Relaxed structures: P-4m2 InGaAs2(001) [zincblende (100)] on Pnma Cs2S(001)

8 cells of InGaAs2(001) on 3 of Cs2S(001), with [100] along [100]; the film is strained by +2.6% and −2.7% in the plane and +0.2% along its normal. The learned potential PET-MAD placed the film on the substrate, for up to three pairs of terminations. DFT then relaxed up to 6 Å on each side of the interface, with the rest of the substrate held and the rest of the film rigid, and the same atoms of each slab alone.

The interface (64 As, 48 Cs, 32 Ga, 32 In and 24 S atoms), relaxed in r2SCAN+rVV10:
200
Lattice="0 8.469 0 -16.0619 0 0 0 0 57.6" pbc="T T F"
Cs -14.722 0.327 7.132
Cs -9.367 0.327 7.132
Cs -4.014 0.327 7.132
Cs -12.044 5.472 7.994
Cs -6.69 5.472 7.994
Cs -1.336 5.472 7.994
S -12.048 2.082 8.055
S -6.694 2.082 8.055
S -1.34 2.082 8.055
Cs -14.723 3.072 9.844
Cs -9.369 3.072 9.844
Cs -4.015 3.072 9.844
S -14.726 6.48 10.022
S -9.373 6.48 10.022
S -4.019 6.48 10.022
Cs -12.041 0.193 10.866
Cs -6.687 0.193 10.866
Cs -1.333 0.193 10.866
Cs -12.046 4.454 12.392
Cs -6.692 4.454 12.392
Cs -1.339 4.454 12.392
S -14.723 2.183 13.055
S -9.369 2.183 13.055
S -4.016 2.183 13.055
Cs -14.723 7.213 13.456
Cs -9.369 7.213 13.456
Cs -4.016 7.213 13.456
Cs -12.046 1.256 14.973
Cs -6.692 1.256 14.973
Cs -1.339 1.256 14.973
S -12.046 6.286 15.375
S -6.692 6.286 15.375
S -1.339 6.286 15.375
Cs -14.723 4.015 16.038
Cs -9.369 4.015 16.038
Cs -4.016 4.015 16.038
Cs -14.723 8.25 17.599
Cs -9.369 8.25 17.599
Cs -4.016 8.25 17.599
S -12.046 2.051 18.263
S -6.692 2.051 18.263
S -1.339 2.051 18.263
Cs -12.046 5.49 18.664
Cs -6.692 5.49 18.664
Cs -1.339 5.49 18.664
Cs -14.723 2.979 20.181
Cs -9.369 2.979 20.181
Cs -4.016 2.979 20.181
S -14.723 6.418 20.582
S -9.369 6.418 20.582
S -4.016 6.418 20.582
Cs -12.046 0.219 21.245
Cs -6.692 0.219 21.245
Cs -1.339 0.219 21.245
Cs -6.693 4.152 22.484
Cs -12.042 4.431 22.922
Cs -1.346 4.428 22.924
S -9.606 2.206 23.443
S -3.784 2.204 23.446
S -14.725 2.199 23.749
Cs -9.445 7.39 23.74
Cs -3.937 7.387 23.74
Cs -14.722 7.354 23.962
S -6.692 6.262 24.846
Cs -11.958 1.388 25.867
Cs -1.429 1.388 25.869
S -11.563 6.173 26.099
S -1.817 6.171 26.099
Cs -8.804 4.136 26.154
Cs -4.58 4.139 26.156
Cs -6.685 0.32 26.668
Cs -14.72 4.739 26.868
Ga -10.975 6.558 28.236
Ga -2.401 6.557 28.236
As -8.655 6.638 29.032
As -4.719 6.638 29.034
As -8.961 2.4 29.344
As -4.407 2.4 29.345
As -13.056 6.797 29.347
As -0.318 6.797 29.345
As -12.443 2.5 29.383
As -0.925 2.5 29.382
Ga -14.714 2.339 29.523
Ga -6.684 2.496 29.522
In -8.745 0.13 30.838
In -4.626 0.13 30.839
In -8.76 4.689 30.843
In -4.61 4.689 30.844
In -12.694 4.735 30.939
In -0.676 4.735 30.938
In -12.648 0.292 30.993
In -0.723 0.292 30.992
As -6.685 0.307 32.487
As -6.686 4.604 32.485
As -10.647 0.343 32.603
As -2.724 0.343 32.603
As -14.717 0.379 32.589
As -14.716 4.587 32.582
As -10.691 4.601 32.58
As -2.679 4.601 32.58
Ga -14.716 2.472 33.886
Ga -10.701 2.472 33.886
Ga -6.685 2.472 33.886
Ga -2.67 2.472 33.886
Ga -14.716 6.706 33.886
Ga -10.701 6.706 33.886
Ga -6.685 6.706 33.886
Ga -2.67 6.706 33.886
As -12.709 2.472 35.29
As -8.693 2.472 35.29
As -4.678 2.472 35.29
As -0.662 2.472 35.29
As -12.709 6.706 35.29
As -8.693 6.706 35.29
As -4.678 6.706 35.29
As -0.662 6.706 35.29
In -12.708 0.354 36.845
In -8.692 0.354 36.845
In -4.677 0.354 36.845
In -0.661 0.354 36.845
In -12.708 4.589 36.845
In -8.692 4.589 36.845
In -4.677 4.589 36.845
In -0.661 4.589 36.845
As -14.716 0.354 38.497
As -10.7 0.354 38.497
As -6.684 0.354 38.497
As -2.669 0.354 38.497
As -14.716 4.589 38.497
As -10.7 4.589 38.497
As -6.684 4.589 38.497
As -2.669 4.589 38.497
Ga -14.716 2.472 39.825
Ga -10.701 2.472 39.825
Ga -6.685 2.472 39.825
Ga -2.67 2.472 39.825
Ga -14.716 6.706 39.825
Ga -10.701 6.706 39.825
Ga -6.685 6.706 39.825
Ga -2.67 6.706 39.825
As -12.709 2.472 41.229
As -8.693 2.472 41.229
As -4.678 2.472 41.229
As -0.662 2.472 41.229
As -12.709 6.706 41.229
As -8.693 6.706 41.229
As -4.678 6.706 41.229
As -0.662 6.706 41.229
In -12.708 0.354 42.784
In -8.692 0.354 42.784
In -4.677 0.354 42.784
In -0.661 0.354 42.784
In -12.708 4.589 42.784
In -8.692 4.589 42.784
In -4.677 4.589 42.784
In -0.661 4.589 42.784
As -14.716 0.354 44.436
As -10.7 0.354 44.436
As -6.684 0.354 44.436
As -2.669 0.354 44.436
As -14.716 4.589 44.436
As -10.7 4.589 44.436
As -6.684 4.589 44.436
As -2.669 4.589 44.436
Ga -14.716 2.472 45.764
Ga -10.701 2.472 45.764
Ga -6.685 2.472 45.764
Ga -2.67 2.472 45.764
Ga -14.716 6.706 45.764
Ga -10.701 6.706 45.764
Ga -6.685 6.706 45.764
Ga -2.67 6.706 45.764
As -12.715 2.465 47.16
As -8.687 2.467 47.16
As -4.684 2.465 47.16
As -0.656 2.467 47.16
As -12.702 6.702 47.16
As -8.699 6.699 47.16
As -4.671 6.702 47.16
As -0.668 6.699 47.16
In -12.711 0.348 48.734
In -8.695 0.348 48.732
In -4.68 0.348 48.734
In -0.664 0.348 48.732
In -12.71 4.583 48.732
In -8.695 4.583 48.734
In -4.679 4.583 48.732
In -0.664 4.583 48.734
As -10.7 0.168 50.476
As -2.669 0.168 50.476
As -14.718 0.53 50.477
As -6.687 0.53 50.477
Ga -10.701 2.466 50.476
Ga -2.67 2.466 50.476
As -14.715 4.402 50.476
As -6.684 4.402 50.476
As -10.703 4.765 50.477
As -2.672 4.765 50.477
Ga -14.716 6.7 50.476
Ga -6.685 6.7 50.476

The strained slab of P-4m2 InGaAs2(001) [zincblende (100)] alone (64 As, 32 Ga and 32 In atoms), relaxed in r2SCAN+rVV10:
128
Lattice="0 8.469 0 -16.0619 0 0 0 0 34.56" pbc="T T F"
Ga -14.715 2.465 6.61
Ga -6.684 2.466 6.61
Ga -10.7 6.7 6.61
Ga -2.668 6.7 6.609
As -12.429 2.465 6.688
As -8.971 2.466 6.689
As -4.397 2.465 6.688
As -0.94 2.466 6.688
As -12.987 6.7 6.689
As -8.413 6.7 6.688
As -4.955 6.7 6.688
As -0.382 6.7 6.688
In -12.708 0.348 8.348
In -8.692 0.348 8.348
In -4.677 0.348 8.348
In -0.662 0.348 8.348
In -12.708 4.583 8.348
In -8.692 4.583 8.348
In -4.676 4.583 8.348
In -0.662 4.583 8.348
As -14.716 0.349 10.012
As -10.7 0.345 10.012
As -6.684 0.349 10.012
As -2.669 0.346 10.011
As -14.716 4.58 10.011
As -10.7 4.583 10.012
As -6.684 4.58 10.011
As -2.669 4.583 10.012
Ga -14.715 2.464 11.329
Ga -10.699 2.464 11.329
Ga -6.684 2.464 11.329
Ga -2.668 2.464 11.329
Ga -14.715 6.699 11.329
Ga -10.699 6.699 11.329
Ga -6.684 6.699 11.329
Ga -2.668 6.699 11.329
As -12.707 2.464 12.733
As -8.692 2.464 12.733
As -4.676 2.464 12.733
As -0.66 2.464 12.733
As -12.707 6.698 12.733
As -8.692 6.698 12.733
As -4.676 6.698 12.733
As -0.66 6.698 12.733
In -12.706 0.347 14.288
In -8.691 0.347 14.288
In -4.675 0.347 14.288
In -0.66 0.347 14.288
In -12.706 4.581 14.288
In -8.691 4.581 14.288
In -4.675 4.581 14.288
In -0.66 4.581 14.288
As -14.714 0.347 15.94
As -10.698 0.347 15.94
As -6.683 0.347 15.94
As -2.667 0.347 15.94
As -14.714 4.581 15.94
As -10.698 4.581 15.94
As -6.683 4.581 15.94
As -2.667 4.581 15.94
Ga -14.715 2.464 17.267
Ga -10.699 2.464 17.267
Ga -6.684 2.464 17.267
Ga -2.668 2.464 17.267
Ga -14.715 6.699 17.267
Ga -10.699 6.699 17.267
Ga -6.684 6.699 17.267
Ga -2.668 6.699 17.267
As -12.707 2.464 18.671
As -8.692 2.464 18.671
As -4.676 2.464 18.671
As -0.66 2.464 18.671
As -12.707 6.698 18.671
As -8.692 6.698 18.671
As -4.676 6.698 18.671
As -0.66 6.698 18.671
In -12.706 0.347 20.226
In -8.691 0.347 20.226
In -4.675 0.347 20.226
In -0.66 0.347 20.226
In -12.706 4.581 20.226
In -8.691 4.581 20.226
In -4.675 4.581 20.226
In -0.66 4.581 20.226
As -14.714 0.347 21.878
As -10.698 0.347 21.878
As -6.683 0.347 21.878
As -2.667 0.347 21.878
As -14.714 4.581 21.878
As -10.698 4.581 21.878
As -6.683 4.581 21.878
As -2.667 4.581 21.878
Ga -14.715 2.464 23.206
Ga -10.699 2.464 23.206
Ga -6.684 2.464 23.206
Ga -2.668 2.464 23.206
Ga -14.715 6.699 23.206
Ga -10.699 6.699 23.206
Ga -6.684 6.699 23.206
Ga -2.668 6.699 23.206
As -12.713 2.457 24.602
As -8.685 2.46 24.602
As -4.682 2.457 24.602
As -0.654 2.46 24.602
As -12.7 6.694 24.602
As -8.698 6.691 24.602
As -4.67 6.694 24.602
As -0.667 6.691 24.602
In -12.709 0.341 26.177
In -8.693 0.341 26.175
In -4.678 0.341 26.177
In -0.662 0.341 26.175
In -12.709 4.575 26.175
In -8.694 4.575 26.177
In -4.678 4.575 26.175
In -0.662 4.575 26.177
As -10.698 0.16 27.918
As -2.667 0.16 27.918
As -14.717 0.523 27.92
As -6.686 0.523 27.92
Ga -10.699 2.458 27.918
Ga -2.668 2.458 27.918
As -14.713 4.395 27.918
As -6.683 4.395 27.918
As -10.701 4.757 27.92
As -2.67 4.757 27.92
Ga -14.715 6.692 27.918
Ga -6.684 6.692 27.918

The interface (64 As, 48 Cs, 32 Ga, 32 In and 24 S atoms), relaxed in r2SCAN+rVV10:
200
Lattice="0 8.469 0 -16.0619 0 0 0 0 57.6" pbc="T T F"
Cs -14.722 0.327 7.176
Cs -9.367 0.327 7.176
Cs -4.014 0.327 7.176
Cs -12.044 5.472 8.037
Cs -6.69 5.472 8.037
Cs -1.336 5.472 8.037
S -12.048 2.082 8.098
S -6.694 2.082 8.098
S -1.34 2.082 8.098
Cs -14.723 3.072 9.887
Cs -9.369 3.072 9.887
Cs -4.015 3.072 9.887
S -14.726 6.48 10.065
S -9.373 6.48 10.065
S -4.019 6.48 10.065
Cs -12.041 0.193 10.91
Cs -6.687 0.193 10.91
Cs -1.333 0.193 10.91
Cs -12.046 4.454 12.435
Cs -6.692 4.454 12.435
Cs -1.339 4.454 12.435
S -14.723 2.183 13.099
S -9.369 2.183 13.099
S -4.016 2.183 13.099
Cs -14.723 7.213 13.5
Cs -9.369 7.213 13.5
Cs -4.016 7.213 13.5
Cs -12.046 1.256 15.017
Cs -6.692 1.256 15.017
Cs -1.339 1.256 15.017
S -12.046 6.286 15.418
S -6.692 6.286 15.418
S -1.339 6.286 15.418
Cs -14.723 4.015 16.082
Cs -9.369 4.015 16.082
Cs -4.016 4.015 16.082
Cs -14.723 8.25 17.642
Cs -9.369 8.25 17.642
Cs -4.016 8.25 17.642
S -12.046 2.051 18.306
S -6.692 2.051 18.306
S -1.339 2.051 18.306
Cs -12.046 5.49 18.707
Cs -6.692 5.49 18.707
Cs -1.339 5.49 18.707
Cs -14.723 2.979 20.224
Cs -9.369 2.979 20.224
Cs -4.016 2.979 20.224
S -14.723 6.418 20.625
S -9.369 6.418 20.625
S -4.016 6.418 20.625
Cs -12.046 0.219 21.289
Cs -6.692 0.219 21.289
Cs -1.339 0.219 21.289
Cs -12.047 4.185 22.577
Cs -1.351 4.449 22.901
Cs -6.691 4.451 22.9
S -14.951 2.217 23.486
S -9.149 2.217 23.486
S -4.02 2.207 23.742
Cs -14.75 7.399 23.789
Cs -9.351 7.401 23.79
Cs -4.02 7.331 23.998
S -12.051 6.213 25.053
Cs -6.728 1.474 25.853
Cs -1.31 1.477 25.853
S -7.053 6.241 25.991
S -0.99 6.245 25.99
Cs -14.256 4.117 26.213
Cs -9.851 4.112 26.216
Cs -12.056 0.311 26.828
Cs -4.021 4.848 27.038
In -7.821 6.621 28.292
In -0.224 6.623 28.292
As -13.869 6.682 29.316
As -10.237 6.683 29.317
As -14.523 2.441 29.474
As -9.583 2.441 29.475
As -6.484 2.492 29.535
As -1.558 2.492 29.535
In -4.021 2.191 29.634
As -5.656 6.784 29.62
As -2.388 6.784 29.621
In -12.053 2.633 29.756
Ga -14.134 0.237 30.825
Ga -9.973 0.238 30.827
Ga -14.186 4.692 30.837
Ga -9.92 4.692 30.837
Ga -6.063 4.684 30.931
Ga -1.98 4.684 30.931
Ga -6.141 0.304 30.983
Ga -1.901 0.304 30.983
As -12.054 0.353 32.241
As -12.053 4.597 32.228
As -4.021 0.407 32.331
As -4.022 4.584 32.333
As -16.007 0.351 32.392
As -8.098 0.351 32.392
As -8.032 4.62 32.371
As -0.012 4.62 32.371
In -12.052 2.486 33.884
In -8.037 2.486 33.884
In -4.021 2.486 33.884
In -0.006 2.486 33.884
In -12.052 6.72 33.884
In -8.037 6.72 33.884
In -4.021 6.72 33.884
In -0.006 6.72 33.884
As -14.06 2.486 35.536
As -10.045 2.486 35.536
As -6.029 2.486 35.536
As -2.014 2.486 35.536
As -14.06 6.721 35.536
As -10.045 6.721 35.536
As -6.029 6.721 35.536
As -2.014 6.721 35.536
Ga -14.061 0.369 36.864
Ga -10.045 0.369 36.864
Ga -6.03 0.369 36.864
Ga -2.014 0.369 36.864
Ga -14.061 4.603 36.864
Ga -10.045 4.603 36.864
Ga -6.03 4.603 36.864
Ga -2.014 4.603 36.864
As -12.053 0.369 38.268
As -8.038 0.369 38.268
As -4.022 0.369 38.268
As -0.007 0.369 38.268
As -12.053 4.603 38.268
As -8.038 4.603 38.268
As -4.022 4.603 38.268
As -0.007 4.603 38.268
In -12.052 2.486 39.823
In -8.037 2.486 39.823
In -4.021 2.486 39.823
In -0.006 2.486 39.823
In -12.052 6.72 39.823
In -8.037 6.72 39.823
In -4.021 6.72 39.823
In -0.006 6.72 39.823
As -14.06 2.486 41.475
As -10.045 2.486 41.475
As -6.029 2.486 41.475
As -2.014 2.486 41.475
As -14.06 6.721 41.475
As -10.045 6.721 41.475
As -6.029 6.721 41.475
As -2.014 6.721 41.475
Ga -14.061 0.369 42.803
Ga -10.045 0.369 42.803
Ga -6.03 0.369 42.803
Ga -2.014 0.369 42.803
Ga -14.061 4.603 42.803
Ga -10.045 4.603 42.803
Ga -6.03 4.603 42.803
Ga -2.014 4.603 42.803
As -12.053 0.369 44.207
As -8.038 0.369 44.207
As -4.022 0.369 44.207
As -0.007 0.369 44.207
As -12.053 4.603 44.207
As -8.038 4.603 44.207
As -4.022 4.603 44.207
As -0.007 4.603 44.207
In -12.052 2.486 45.762
In -8.037 2.486 45.762
In -4.021 2.486 45.762
In -0.006 2.486 45.762
In -12.052 6.72 45.762
In -8.037 6.72 45.762
In -4.021 6.72 45.762
In -0.006 6.72 45.762
As -14.071 2.486 47.411
As -10.032 2.483 47.41
As -6.04 2.486 47.411
As -2.001 2.483 47.41
As -14.047 6.718 47.41
As -10.055 6.72 47.411
As -6.016 6.718 47.41
As -2.024 6.72 47.411
Ga -14.065 0.368 48.772
Ga -10.049 0.367 48.772
Ga -6.034 0.368 48.772
Ga -2.018 0.367 48.772
Ga -14.065 4.601 48.772
Ga -10.049 4.603 48.772
Ga -6.034 4.601 48.772
Ga -2.018 4.603 48.772
As -8.04 0.004 50.254
As -0.009 0.004 50.254
As -12.058 0.74 50.256
As -4.027 0.74 50.256
As -12.056 4.238 50.254
As -4.025 4.238 50.254
As -8.042 4.974 50.256
As -0.011 4.974 50.256
In -8.042 2.491 50.438
In -0.011 2.491 50.438
In -12.057 6.725 50.438
In -4.026 6.725 50.438

The strained slab of P-4m2 InGaAs2(001) [zincblende (100)] alone (64 As, 32 Ga and 32 In atoms), relaxed in r2SCAN+rVV10:
128
Lattice="0 8.469 0 -16.0619 0 0 0 0 34.56" pbc="T T F"
In -12.05 2.488 6.586
In -4.02 2.488 6.585
In -8.034 6.723 6.585
In -0.004 6.723 6.585
As -14.494 2.491 6.957
As -9.606 2.491 6.957
As -6.464 2.491 6.957
As -1.576 2.491 6.957
As -13.622 6.726 6.957
As -10.478 6.726 6.957
As -5.591 6.726 6.957
As -2.448 6.726 6.957
Ga -14.059 0.373 8.384
Ga -10.042 0.374 8.383
Ga -6.028 0.373 8.384
Ga -2.012 0.374 8.383
Ga -14.058 4.609 8.383
Ga -10.044 4.608 8.384
Ga -6.027 4.609 8.384
Ga -2.013 4.608 8.384
As -12.051 0.387 9.814
As -8.036 0.36 9.815
As -4.02 0.387 9.814
As -0.005 0.36 9.815
As -12.051 4.595 9.815
As -8.036 4.621 9.814
As -4.02 4.595 9.815
As -0.005 4.621 9.814
In -12.052 2.49 11.362
In -8.037 2.49 11.362
In -4.021 2.49 11.362
In -0.006 2.49 11.362
In -12.052 6.725 11.362
In -8.037 6.725 11.362
In -4.021 6.725 11.362
In -0.006 6.725 11.362
As -14.06 2.491 13.014
As -10.044 2.491 13.014
As -6.029 2.491 13.014
As -2.014 2.491 13.014
As -14.06 6.725 13.014
As -10.044 6.725 13.014
As -6.029 6.725 13.014
As -2.014 6.725 13.014
Ga -14.061 0.373 14.341
Ga -10.045 0.373 14.341
Ga -6.03 0.373 14.341
Ga -2.014 0.373 14.341
Ga -14.061 4.608 14.341
Ga -10.045 4.608 14.341
Ga -6.03 4.608 14.341
Ga -2.014 4.608 14.341
As -12.053 0.373 15.746
As -8.038 0.373 15.746
As -4.022 0.373 15.746
As -0.007 0.373 15.746
As -12.053 4.608 15.746
As -8.038 4.608 15.746
As -4.022 4.608 15.746
As -0.007 4.608 15.746
In -12.052 2.49 17.301
In -8.037 2.49 17.301
In -4.021 2.49 17.301
In -0.006 2.49 17.301
In -12.052 6.725 17.301
In -8.037 6.725 17.301
In -4.021 6.725 17.301
In -0.006 6.725 17.301
As -14.06 2.491 18.953
As -10.044 2.491 18.953
As -6.029 2.491 18.953
As -2.014 2.491 18.953
As -14.06 6.725 18.953
As -10.044 6.725 18.953
As -6.029 6.725 18.953
As -2.014 6.725 18.953
Ga -14.061 0.373 20.28
Ga -10.045 0.373 20.28
Ga -6.03 0.373 20.28
Ga -2.014 0.373 20.28
Ga -14.061 4.608 20.28
Ga -10.045 4.608 20.28
Ga -6.03 4.608 20.28
Ga -2.014 4.608 20.28
As -12.053 0.373 21.684
As -8.038 0.373 21.684
As -4.022 0.373 21.684
As -0.007 0.373 21.684
As -12.053 4.608 21.684
As -8.038 4.608 21.684
As -4.022 4.608 21.684
As -0.007 4.608 21.684
In -12.052 2.49 23.239
In -8.037 2.49 23.239
In -4.021 2.49 23.239
In -0.006 2.49 23.239
In -12.052 6.725 23.239
In -8.037 6.725 23.239
In -4.021 6.725 23.239
In -0.006 6.725 23.239
As -14.071 2.49 24.888
As -10.032 2.488 24.888
As -6.04 2.49 24.888
As -2.001 2.488 24.888
As -14.047 6.722 24.888
As -10.055 6.725 24.888
As -6.016 6.722 24.888
As -2.024 6.725 24.888
Ga -14.065 0.373 26.249
Ga -10.049 0.371 26.249
Ga -6.034 0.373 26.249
Ga -2.018 0.371 26.249
Ga -14.065 4.606 26.249
Ga -10.049 4.607 26.249
Ga -6.034 4.606 26.249
Ga -2.018 4.607 26.249
As -8.04 0.008 27.732
As -0.009 0.008 27.732
As -12.058 0.744 27.734
As -4.027 0.744 27.734
As -12.056 4.243 27.732
As -4.024 4.243 27.732
As -8.042 4.979 27.734
As -0.011 4.979 27.734
In -8.042 2.495 27.916
In -0.011 2.495 27.916
In -12.057 6.73 27.916
In -4.026 6.73 27.916
